Relaxed structures: Fm-3m HoAs(100) on P42/mnm MgF2(100)

5 cells of HoAs(100) on 6 of MgF2(100), with [031] along [001]; the film is strained by +0.7% and −0.4% in the plane and +0.2% along its normal. The learned potential PET-MAD placed the film on the substrate, for up to three pairs of terminations. DFT then relaxed up to 6 Å on each side of the interface, with the rest of the substrate held and the rest of the film rigid, and the same atoms of each slab alone.

The interface (20 As, 96 F, 20 Ho and 48 Mg atoms), relaxed in r2SCAN+rVV10:
184
Lattice="9.08 0 0 0 9.1727 0 0 0 43.2" pbc="T T F"
F -0.001 1.638 7.052
F 3.026 1.638 7.052
F 6.052 1.638 7.052
F -0.001 6.224 7.052
F 3.026 6.224 7.052
F 6.052 6.224 7.052
Mg 1.513 2.237 8.034
Mg 4.539 2.237 8.034
Mg 7.566 2.237 8.034
Mg 1.513 6.823 8.034
Mg 4.539 6.823 8.034
Mg 7.566 6.823 8.034
F 0 3.308 8.881
F 3.026 3.308 8.881
F 6.053 3.308 8.881
F 0 7.894 8.881
F 3.026 7.894 8.881
F 6.053 7.894 8.881
F 1.513 0.953 9.494
F 4.539 0.953 9.494
F 7.566 0.953 9.494
F 1.513 5.539 9.494
F 4.539 5.539 9.494
F 7.566 5.539 9.494
Mg -0.001 0.003 10.372
Mg 3.026 0.003 10.372
Mg 6.053 0.003 10.372
Mg -0.001 4.589 10.372
Mg 3.026 4.589 10.372
Mg 6.053 4.589 10.372
F 1.513 3.659 11.26
F 4.54 3.659 11.26
F 7.566 3.659 11.26
F 1.513 8.246 11.26
F 4.54 8.246 11.26
F 7.566 8.246 11.26
F 0 1.375 11.781
F 3.027 1.375 11.781
F 6.053 1.375 11.781
F 0 5.961 11.781
F 3.027 5.961 11.781
F 6.053 5.961 11.781
Mg 1.513 2.293 12.682
Mg 4.54 2.293 12.682
Mg 7.567 2.293 12.682
Mg 1.513 6.88 12.682
Mg 4.54 6.88 12.682
Mg 7.567 6.88 12.682
F 0 3.198 13.586
F 3.027 3.198 13.586
F 6.053 3.198 13.586
F 0 7.784 13.586
F 3.027 7.784 13.586
F 6.053 7.784 13.586
F 1.513 0.905 14.07
F 4.54 0.905 14.07
F 7.567 0.905 14.07
F 1.513 5.491 14.07
F 4.54 5.491 14.07
F 7.567 5.491 14.07
Mg 0 0 14.975
Mg 3.027 0 14.975
Mg 6.053 0 14.975
Mg 0 4.586 14.975
Mg 3.027 4.586 14.975
Mg 6.053 4.586 14.975
F 1.513 3.682 15.88
F 4.54 3.682 15.88
F 7.567 3.682 15.88
F 1.513 8.268 15.88
F 4.54 8.268 15.88
F 7.567 8.268 15.88
F 0 1.388 16.363
F 3.027 1.388 16.363
F 6.053 1.388 16.363
F 0 5.975 16.363
F 3.027 5.975 16.363
F 6.053 5.975 16.363
Mg 1.513 2.293 17.268
Mg 4.54 2.293 17.268
Mg 7.567 2.293 17.268
Mg 1.513 6.88 17.268
Mg 4.54 6.88 17.268
Mg 7.567 6.88 17.268
F 0 3.198 18.173
F 3.027 3.198 18.173
F 6.053 3.198 18.173
F 0 7.784 18.173
F 3.027 7.784 18.173
F 6.053 7.784 18.173
F 1.513 0.905 18.656
F 4.54 0.905 18.656
F 7.567 0.905 18.656
F 1.513 5.491 18.656
F 4.54 5.491 18.656
F 7.567 5.491 18.656
Mg 0 0 19.561
Mg 3.027 0 19.561
Mg 6.053 0 19.561
Mg 0 4.586 19.561
Mg 3.027 4.586 19.561
Mg 6.053 4.586 19.561
F 7.558 3.704 20.447
F 1.51 3.687 20.459
F 4.535 3.672 20.5
F 1.513 8.249 20.488
F 4.519 8.234 20.468
F 7.582 8.239 20.45
F 9.032 1.442 20.892
F 3.035 1.404 20.956
F 6.014 1.377 20.995
F 0.009 5.927 20.989
F 6.034 5.934 20.976
F 3.031 5.952 21
Mg 7.537 2.352 21.817
Mg 7.553 6.831 21.84
Mg 1.502 2.302 21.85
Mg 1.534 6.849 21.892
Mg 4.536 6.855 21.911
Mg 4.491 2.281 21.986
F 6.075 7.844 22.625
F 6.066 3.244 22.796
F 2.957 3.251 22.824
F 9.041 3.261 22.759
F 9.077 7.695 22.77
F 3.017 7.717 22.912
F 1.34 0.938 23.123
F 7.544 1.029 23.227
F 1.486 5.411 23.331
F 4.513 0.931 23.43
F 4.567 5.486 23.392
F 7.492 5.573 23.37
Mg 6.073 0.033 23.993
Mg 9.014 0.01 23.96
Mg 9.038 4.613 24.131
Mg 5.995 4.516 24.324
Mg 3.052 4.554 24.335
Mg 3.129 8.322 24.805
F 4.526 3.341 24.985
F 5.055 7.987 25.048
F 7.53 8.408 24.977
F 7.628 3.908 25.179
F 2.826 6.377 25.227
F 1.268 8.897 25.261
As 1.619 3.413 26.715
Ho 6.246 7.945 27.113
As 7.094 1.503 27.205
Ho 4.394 2.516 27.182
As 5.321 5.255 27.239
Ho 0.758 0.558 27.331
As 8.925 6.927 27.32
Ho 7.989 4.248 27.4
Ho 2.539 6.133 27.404
As 3.494 8.956 27.385
Ho 7.077 1.502 30.114
As 4.355 2.477 30.109
Ho 5.289 5.213 30.128
As 6.191 7.948 30.136
As 0.739 0.63 30.157
Ho 1.656 3.366 30.186
As 8.019 4.247 30.202
As 2.565 6.101 30.208
Ho 8.892 7.023 30.153
Ho 3.486 8.886 30.165
Ho 0.743 0.61 33.043
As 7.098 1.527 33.014
Ho 4.375 2.445 33.043
As 1.65 3.362 33.014
Ho 8.007 4.279 33.043
As 5.282 5.197 33.014
Ho 2.559 6.114 33.043
As 8.914 7.031 33.014
Ho 6.191 7.948 33.043
As 3.466 8.866 33.014
Ho 7.098 1.529 35.843
Ho 1.65 3.363 35.843
Ho 5.282 5.198 35.843
Ho 8.914 7.033 35.843
Ho 3.466 8.867 35.843
As 0.744 0.612 35.988
As 4.376 2.446 35.988
As 8.008 4.281 35.988
As 2.56 6.115 35.988
As 6.192 7.95 35.988

The strained slab of Fm-3m HoAs(100) alone (20 As and 20 Ho atoms), relaxed in r2SCAN+rVV10:
40
Lattice="9.08 0 0 0 9.1727 0 0 0 22.4" pbc="T T F"
As 6.952 1.412 6.833
As 1.504 3.247 6.833
As 5.136 5.081 6.833
As 8.768 6.915 6.833
As 3.32 8.75 6.833
Ho 0.596 0.495 6.999
Ho 4.228 2.329 6.999
Ho 7.86 4.164 6.999
Ho 2.412 5.998 6.999
Ho 6.044 7.833 6.999
As 0.596 0.493 9.797
Ho 6.952 1.411 9.754
As 4.228 2.328 9.797
Ho 1.504 3.245 9.754
As 7.86 4.163 9.797
Ho 5.136 5.08 9.754
As 2.412 5.997 9.797
Ho 8.768 6.914 9.754
As 6.044 7.832 9.797
Ho 3.32 8.749 9.754
As 6.951 1.409 12.638
As 1.503 3.244 12.638
As 5.135 5.078 12.638
As 8.767 6.913 12.638
As 3.319 8.747 12.638
Ho 0.596 0.492 12.668
Ho 4.228 2.326 12.668
Ho 7.86 4.161 12.668
Ho 2.412 5.996 12.668
Ho 6.044 7.83 12.668
Ho 6.951 1.411 15.468
Ho 1.503 3.245 15.468
Ho 5.135 5.08 15.468
Ho 8.767 6.914 15.468
Ho 3.319 8.749 15.468
As 0.597 0.493 15.613
As 4.229 2.328 15.613
As 7.861 4.162 15.613
As 2.413 5.997 15.613
As 6.045 7.832 15.613
